Relaxed structures from a DFT study of the aqueous equilibrium [CoF3(H2O)3] ⇌ [CoF3(OH)(H2O)2]⁻ + H⁺

They can include metastable forms and fragments. Learned potentials proposed many of the starting structures.

A dissolved species (1 Co, 3 F, 5 H and 3 O atoms, charge -1, singlet), relaxed in B3LYP-D4 in a continuum of water:
12
pbc="F F F"
Co -0.309 -0.278 -0.401
F -0.713 1.331 -1.252
F 0.197 -1.786 0.561
F -0.221 -1.198 -1.996
O 1.656 0.17 -0.606
O -0.356 0.755 1.299
O -2.109 -0.67 -0.193
H -2.115 -1.56 0.192
H 1.852 1.103 -0.417
H 0.515 0.805 1.73
H 2.173 -0.341 0.04
H -0.57 1.67 1.044

A dissolved species (1 Co, 3 F, 5 H and 3 O atoms, charge -1, singlet), relaxed in B3LYP-D4 in a continuum of water:
12
pbc="F F F"
Co 0.507 -0.059 0.397
F 1.994 0.683 1.199
F 1.485 -0.603 -1.095
F -0.636 0.585 1.725
O -1.078 -0.852 -0.471
O 0.19 1.694 -0.562
O 0.82 -1.653 1.301
H -1.876 -0.315 -0.318
H -0.953 -0.885 -1.435
H -0.663 2.07 -0.287
H 0.127 1.572 -1.524
H 0.083 -2.237 1.069

A dissolved species (1 Co, 3 F, 5 H and 3 O atoms, charge -1, singlet), relaxed in B3LYP-D4 in a continuum of water:
12
pbc="F F F"
Co -0.473 -0.139 -0.423
F -1.549 0.8 -1.593
F -1.675 -1.536 -0.378
F 0.529 -0.873 -1.856
O 0.828 1.35 -0.475
O 0.695 -1.151 0.817
O -1.264 0.637 1.084
H -2.09 0.147 1.218
H 1.526 1.072 -1.095
H 1.642 -1.038 0.624
H 0.554 -0.766 1.7
H 1.276 1.498 0.376

A dissolved species (1 Co, 3 F, 1 H and 1 O atoms, charge -1, quintet), relaxed in B3LYP-D4 in a continuum of water:
6
pbc="F F F"
Co 0.361 0.068 -0.056
F 0.118 1.528 -1.161
F 1.917 0.425 0.834
F 0.672 -1.485 -1.014
O -1.128 -0.189 0.955
H -1.939 -0.347 0.442

A dissolved species (1 Co, 3 F, 3 H and 2 O atoms, charge -1, quintet), relaxed in B3LYP-D4 in a continuum of water:
9
pbc="F F F"
Co 0.435 -0.483 -0.242
F 0.649 0.248 -1.918
F 0.817 -2.266 -0.8
F 1.538 -0.544 1.231
O 0.171 1.653 0.37
O -1.362 -0.753 0.192
H -0.528 2.09 -0.143
H -0.116 1.731 1.295
H -1.604 -1.677 0.016

A dissolved species (1 Co, 3 F, 5 H and 3 O atoms, charge -1, quintet), relaxed in B3LYP-D4 in a continuum of water:
12
pbc="F F F"
Co -0.618 -0.476 -0.173
F 0.477 -0.629 -1.687
F -1.234 -2.291 -0.167
F -1.009 -0.102 1.618
O 0.218 1.605 -0.125
O 1.355 -1.21 0.795
O -2.199 0.181 -0.994
H 2.034 -1.089 0.112
H -2.126 1.141 -1.116
H 0.405 1.859 0.793
H 1.618 -0.621 1.519
H 1.079 1.632 -0.575

A dissolved species (1 Co, 3 F, 3 H and 2 O atoms, charge -1, quintet), relaxed in B3LYP-D4 in a continuum of water:
9
pbc="F F F"
Co -0.266 0.188 -0.507
F -0.726 0.886 -2.219
F -0.644 -1.561 -0.942
F -1.182 1.473 0.444
O 1.562 0.564 -0.575
O 0.111 -0.68 1.523
H 1.772 1.008 -1.413
H -0.144 -1.617 1.52
H -0.482 -0.261 2.169

A dissolved species (1 Co, 3 F, 3 H and 2 O atoms, charge -1, quintet), relaxed in B3LYP-D4 in a continuum of water:
9
pbc="F F F"
Co -0.076 0.458 -0.723
F -1.916 0.343 -0.696
F 1.231 -0.5 -1.596
F -0.025 1.922 -1.937
O 0.581 1.39 0.755
O -0.232 -1.416 0.507
H 0.653 0.815 1.534
H -0.832 -1.319 1.264
H 0.616 -1.693 0.891

A dissolved species (1 Co, 3 F, 5 H and 3 O atoms, charge -1, quintet), relaxed in B3LYP-D4 in a continuum of water:
12
pbc="F F F"
Co -0.361 -0.472 -0.531
F -0.652 1.234 -1.254
F 0.487 -1.743 0.553
F -0.129 -1.395 -2.195
O 1.824 0.263 -0.729
O -0.501 0.652 1.408
O -2.162 -1.039 -0.341
H -2.54 -0.663 0.47
H 1.814 1.234 -0.713
H 0.187 0.336 2.016
H 2.329 0.003 0.059
H -0.297 1.589 1.257

A dissolved species with 12 outer waters (1 Co, 3 F, 27 H and 14 O atoms, charge -1, quintet), relaxed in B3LYP-D4 in a continuum of water:
45
pbc="F F F"
Co -0.135 -0.346 -0.521
F 0.067 0.383 -2.347
F -0.115 -2.109 -1.299
F -1.73 0.639 -0.373
O 1.452 0.263 0.091
O -0.709 -1.25 1.217
H 2.049 0.745 -0.549
H -0.053 -1.892 1.615
H -1.047 -0.668 1.954
O -2.159 0.119 -3.792
H -1.312 0.258 -3.304
H -1.902 0.03 -4.722
O -1.689 0.262 3.184
H -0.995 0.868 3.554
H -1.978 -0.284 3.93
O 2.747 -0.643 2.322
H 2.323 -0.285 1.504
H 3.685 -0.739 2.098
O 0.727 2.916 -2.417
H 0.628 3.301 -3.301
H 0.419 1.976 -2.491
O 3.052 1.75 -1.502
H 2.348 2.331 -1.876
H 3.569 2.323 -0.915
O 0.226 2.005 4.003
H 0.989 1.556 4.398
H 0.533 2.286 3.099
O -4.233 -1.875 -0.377
H -3.649 -2.053 -1.156
H -4.969 -2.495 -0.476
O -2.543 -2.329 -2.507
H -1.659 -2.366 -2.082
H -2.505 -1.494 -3.029
O -1.066 3.284 -0.275
H -0.484 3.324 -1.065
H -1.41 2.364 -0.296
O 0.987 2.677 1.5
H 0.233 2.999 0.95
H 1.196 1.81 1.092
O 1.15 -2.897 2.212
H 1.377 -3.352 1.366
H 1.83 -2.19 2.314
O 1.482 -4.002 -0.305
H 2.359 -3.883 -0.697
H 0.915 -3.315 -0.731

A dissolved species with 12 outer waters (1 Co, 3 F, 27 H and 14 O atoms, charge -1, quintet), relaxed in B3LYP-D4 in a continuum of water:
45
pbc="F F F"
Co -0.145 0.054 -0.915
F 0.212 0.522 -2.778
F -1.156 -1.386 -1.448
F -0.495 1.817 -0.488
O 1.627 -0.358 -0.472
O -0.832 -0.424 1.031
H 2.265 -0.234 -1.214
H -0.652 -1.376 1.279
H -0.423 0.125 1.757
O 1.908 -2.97 0.075
H 1.88 -1.986 -0.085
H 2.81 -3.174 0.362
O -4.156 2.429 1.796
H -4.114 2.446 2.764
H -3.97 1.488 1.55
O 1.538 -1.466 -4.007
H 1.239 -2.239 -3.475
H 0.987 -0.727 -3.66
O -3.578 -0.107 0.968
H -3.952 -0.816 1.514
H -2.601 -0.24 1.011
O -1.43 2.344 -3.852
H -1.432 2.179 -4.806
H -0.822 1.663 -3.481
O -0.279 3.738 3.056
H -0.869 3.805 2.27
H -0.019 2.792 3.07
O 0.491 -3.442 -2.297
H 1.094 -3.44 -1.522
H -0.206 -2.809 -2.031
O 2.749 0.549 1.792
H 2.362 0.19 0.947
H 3.258 -0.184 2.169
O 0.377 0.997 2.972
H 1.307 0.841 2.652
H 0.316 0.553 3.832
O -0.321 -2.982 1.634
H -0.12 -3.096 2.576
H 0.544 -3.094 1.167
O -1.926 3.746 0.796
H -2.734 3.292 1.135
H -1.443 3.054 0.298
O 3.54 -0.314 -2.528
H 2.939 -0.816 -3.132
H 4.234 -0.943 -2.28

A dissolved species with 12 outer waters (1 Co, 3 F, 29 H and 15 O atoms, charge -1, singlet), relaxed in B3LYP-D4 in a continuum of water:
48
pbc="F F F"
Co -0.006 0.844 0.039
F -0.849 2.484 0.344
F 0.905 -0.788 -0.257
F -1.123 0.585 -1.42
O 1.299 1.741 -1.144
O 1.221 1.16 1.503
O -1.224 -0.047 1.159
H 2.196 1.397 -0.917
H 1.176 1.441 -2.09
H 1.324 2.117 1.783
H 0.952 0.637 2.304
H -1.947 0.574 1.361
O 1.762 -2.349 1.854
H 1.5 -1.768 1.11
H 1.427 -3.234 1.584
O -4.194 -1.141 -1.899
H -3.61 -1.497 -1.188
H -4.999 -1.676 -1.848
O 0.213 -0.563 3.339
H 0.755 -1.315 3.009
H -0.472 -0.454 2.622
O 0.374 4.813 0.089
H 0.925 4.833 -0.708
H -0.101 3.948 0.049
O -0.21 -3.04 -1.218
H -1.097 -2.846 -0.831
H 0.302 -2.251 -0.93
O -0.71 -1.114 -3.363
H -0.48 -1.942 -2.9
H -0.95 -0.508 -2.617
O -2.459 -2.081 0.032
H -2.849 -2.598 0.752
H -1.987 -1.303 0.474
O 1.188 0.854 -3.683
H 2.076 0.535 -3.906
H 0.616 0.048 -3.67
O 0.68 -4.71 0.787
H 1.35 -5.321 0.445
H 0.367 -4.202 -0.004
O 3.452 0.086 -0.646
H 2.644 -0.434 -0.449
H 3.903 0.176 0.206
O 1.632 3.686 2.243
H 1.289 4.217 1.482
H 2.585 3.863 2.272
O -3.242 2.167 1.454
H -2.395 2.446 1.038
H -3.212 2.535 2.349

A dissolved species with 12 outer waters (1 Co, 3 F, 29 H and 15 O atoms, charge -1, singlet), relaxed in B3LYP-D4 in a continuum of water:
48
pbc="F F F"
Co 0.093 0.182 -0.567
F -1.016 1.589 -1.08
F 1.232 -1.22 -0.046
F -0.191 -0.671 -2.205
O 1.612 1.159 -1.367
O 0.438 1.139 1.078
O -1.358 -0.729 0.202
H 2.394 1.253 -0.751
H 1.939 0.679 -2.167
H -0.38 1.647 1.357
H 0.652 0.56 1.86
H -1.964 -0.052 0.54
O -4.397 2.07 -4.099
H -5.219 2.528 -3.867
H -4.077 1.683 -3.248
O -3.936 1.195 0.957
H -3.907 1.166 -0.032
H -4.776 1.621 1.181
O -3.081 -1.778 -1.541
H -3.767 -2.187 -0.993
H -2.383 -1.464 -0.894
O 2.809 -1.906 1.991
H 2.422 -1.374 2.713
H 2.197 -1.709 1.244
O 3.737 1.52 0.207
H 4.211 0.665 0.365
H 3.447 1.811 1.085
O 4.881 -0.93 0.563
H 5.762 -1.042 0.95
H 4.236 -1.311 1.216
O 3.302 -2.082 -1.533
H 2.504 -1.813 -1.021
H 4.037 -1.736 -0.99
O -0.874 -2.151 2.377
H -1.063 -1.633 1.533
H -1.73 -2.234 2.822
O 2.124 -0.496 -3.497
H 1.208 -0.699 -3.188
H 2.685 -1.092 -2.95
O 0.885 -0.347 3.296
H 0.61 0.108 4.106
H 0.189 -1.036 3.113
O -3.477 0.979 -1.749
H -3.46 -0.006 -1.792
H -2.531 1.221 -1.569
O -1.714 2.471 1.916
H -1.763 2.421 2.882
H -2.54 2.03 1.591

A dissolved species (1 Co, 3 F, 6 H and 3 O atoms, singlet), relaxed in B3LYP-D4 in a continuum of water:
13
pbc="F F F"
Co 0.044 -0.287 0.351
F 1.141 -1.749 0.3
F -1.357 -1.23 1.051
F 0.644 0.241 1.994
O 1.482 0.757 -0.47
O -0.596 -0.763 -1.436
O -1.098 1.301 0.313
H 2.191 0.144 -0.738
H 1.885 1.327 0.211
H -1.467 -1.19 -1.343
H -0.014 -1.456 -1.798
H -2.013 1.028 0.508
H -0.844 1.878 1.057

A dissolved species (1 Co, 3 F, 6 H and 3 O atoms, singlet), relaxed in B3LYP-D4 in a continuum of water:
13
pbc="F F F"
Co -0.221 -0.19 -0.355
F -0.782 0.779 -1.799
F -1.824 -1.054 -0.187
F 0.5 -1.516 -1.387
O 0.447 -1.148 1.215
O 1.476 0.781 -0.454
O -0.922 1.21 0.821
H 1.406 1.418 -1.189
H -0.299 -1.472 1.752
H -1.049 2.029 0.309
H -1.818 0.945 1.099
H 2.188 0.17 -0.717
H 0.896 -1.952 0.894

A dissolved species (1 Co, 3 F, 6 H and 3 O atoms, singlet), relaxed in B3LYP-D4 in a continuum of water:
13
pbc="F F F"
Co 0.015 0.069 -0.253
F 0.617 -1.641 -0.599
F 0.503 0.636 -1.917
F -0.591 1.746 0.205
O 1.757 0.496 0.459
O -1.733 -0.376 -0.947
O -0.568 -0.573 1.502
H 2.101 1.318 0.065
H -2.362 0.318 -0.678
H -0.193 -1.458 1.657
H 2.383 -0.204 0.197
H -1.688 -0.317 -1.919
H -0.242 -0.013 2.229

A dissolved species (1 Co, 3 F, 6 H and 3 O atoms, singlet), relaxed in B3LYP-D4 in a continuum of water:
13
pbc="F F F"
Co 0.065 -0.283 0.437
F 1.244 -1.68 0.417
F -1.324 -1.318 1.02
F 0.54 0.197 2.134
O 1.488 0.861 -0.263
O -0.45 -0.73 -1.399
O -1.145 1.259 0.403
H 2.262 0.301 -0.454
H 1.781 1.465 0.444
H -1.273 -1.252 -1.354
H 0.211 -1.334 -1.783
H -1.445 1.484 -0.496
H -1.955 1.03 0.894

A dissolved species (1 Co, 3 F, 6 H and 3 O atoms, singlet), relaxed in B3LYP-D4 in a continuum of water:
13
pbc="F F F"
Co -0.31 0.143 -0.298
F -0.054 1.595 -1.378
F -1.992 0.67 0.188
F -0.914 -0.897 -1.673
O -0.497 -1.405 0.885
O 0.38 1.186 1.208
O 1.514 -0.424 -0.718
H -1.271 -1.268 1.462
H -0.727 -2.177 0.337
H 0.857 1.963 0.861
H -0.386 1.554 1.686
H 1.476 -1.21 -1.294
H 1.924 0.27 -1.266

A dissolved species (1 Co, 3 F, 6 H and 3 O atoms, singlet), relaxed in B3LYP-D4 in a continuum of water:
13
pbc="F F F"
Co -0.142 0.259 0.248
F 1.456 1.096 0.623
F -1.092 1.523 1.162
F -1.679 -0.649 -0.21
O -0.309 1.299 -1.374
O 0.901 -1.13 -0.655
O -0.004 -0.765 1.88
H 1.82 -0.821 -0.756
H 0.467 1.226 -1.957
H -0.672 -1.475 1.862
H -0.268 -0.186 2.62
H -1.062 0.955 -1.889
H 0.584 -1.332 -1.553

A dissolved species (1 Co, 3 F, 6 H and 3 O atoms, singlet), relaxed in B3LYP-D4 in a continuum of water:
13
pbc="F F F"
Co -0.469 -0.119 -0.084
F -2.266 -0.369 -0.283
F -0.236 0.144 -1.892
F -0.573 -0.343 1.743
O -0.774 1.782 0.106
O -0.22 -2.027 -0.291
O 1.466 0.09 0.132
H -0.656 2.199 -0.767
H -0.128 2.213 0.695
H -0.374 -2.453 0.572
H 0.701 -2.241 -0.524
H 1.688 0.351 1.043
H 1.841 0.773 -0.451

A dissolved species (1 Co, 3 F, 6 H and 3 O atoms, quintet), relaxed in B3LYP-D4 in a continuum of water:
13
pbc="F F F"
Co 0.427 0.275 -0.001
F -0.752 0.837 -1.292
F 1.876 1.378 -0.517
F 1.267 -0.558 1.398
O 1.131 -1.247 -1.293
O -1.263 -0.959 0.627
O -0.263 1.778 1.314
H -0.997 -1.823 0.982
H 0.474 -1.943 -1.463
H -0.22 2.671 0.932
H -1.189 1.654 1.584
H -1.877 -1.152 -0.1
H 1.387 -0.912 -2.169

A dissolved species (1 Co, 3 F, 6 H and 3 O atoms, quintet), relaxed in B3LYP-D4 in a continuum of water:
13
pbc="F F F"
Co 0.253 -0.481 0.056
F 0.755 0.092 -1.609
F 1.344 -2.029 0.095
F -0.36 -0.612 1.775
O -1.116 1.223 -0.043
O -1.327 -1.636 -0.687
O 1.839 0.742 0.831
H -1.969 -1.138 -1.222
H -0.783 1.936 -0.613
H 1.572 1.219 1.635
H -1.27 1.634 0.823
H 2.103 1.433 0.2
H -1.04 -2.382 -1.241

A dissolved species (1 Co, 3 F, 6 H and 3 O atoms, quintet), relaxed in B3LYP-D4 in a continuum of water:
13
pbc="F F F"
Co 0.329 -0.207 0.378
F 1.672 -0.943 1.491
F 1.44 0.78 -0.693
F -1.077 -1.149 1.077
O 0.096 1.353 1.757
O -1.24 0.762 -0.804
O 0.543 -1.8 -1.045
H 0.922 1.593 2.21
H -0.248 2.178 1.374
H -0.93 1.012 -1.691
H -2.008 0.186 -0.95
H 0.791 -1.478 -1.928
H -0.289 -2.286 -1.175

A dissolved species (1 Co, 3 F, 6 H and 3 O atoms, quintet), relaxed in B3LYP-D4 in a continuum of water:
13
pbc="F F F"
Co 0.104 0.083 -0.485
F 1.774 0.802 -0.253
F -1.539 -0.709 -0.273
F -0.034 0.415 -2.343
O 0.984 -1.796 -0.876
O 0.284 -0.336 1.652
O -0.747 1.979 -0.077
H -1.512 2.183 -0.643
H 0.912 -2.418 -0.131
H 0.832 0.315 2.12
H -1.069 2.069 0.836
H -0.573 -0.334 2.109
H 0.584 -2.253 -1.636

A dissolved species (1 Co, 3 F, 4 H and 2 O atoms, quintet), relaxed in B3LYP-D4 in a continuum of water:
10
pbc="F F F"
Co 0.088 -0.053 -0.05
F 0.816 -0.445 -1.669
F -1.407 0.852 0.347
F 1.125 -0.734 1.317
O -0.972 -1.853 -0.119
O 1.226 1.699 -0.006
H -1.707 -1.865 -0.757
H -1.358 -2.122 0.732
H 1.236 2.148 0.857
H 0.955 2.374 -0.653
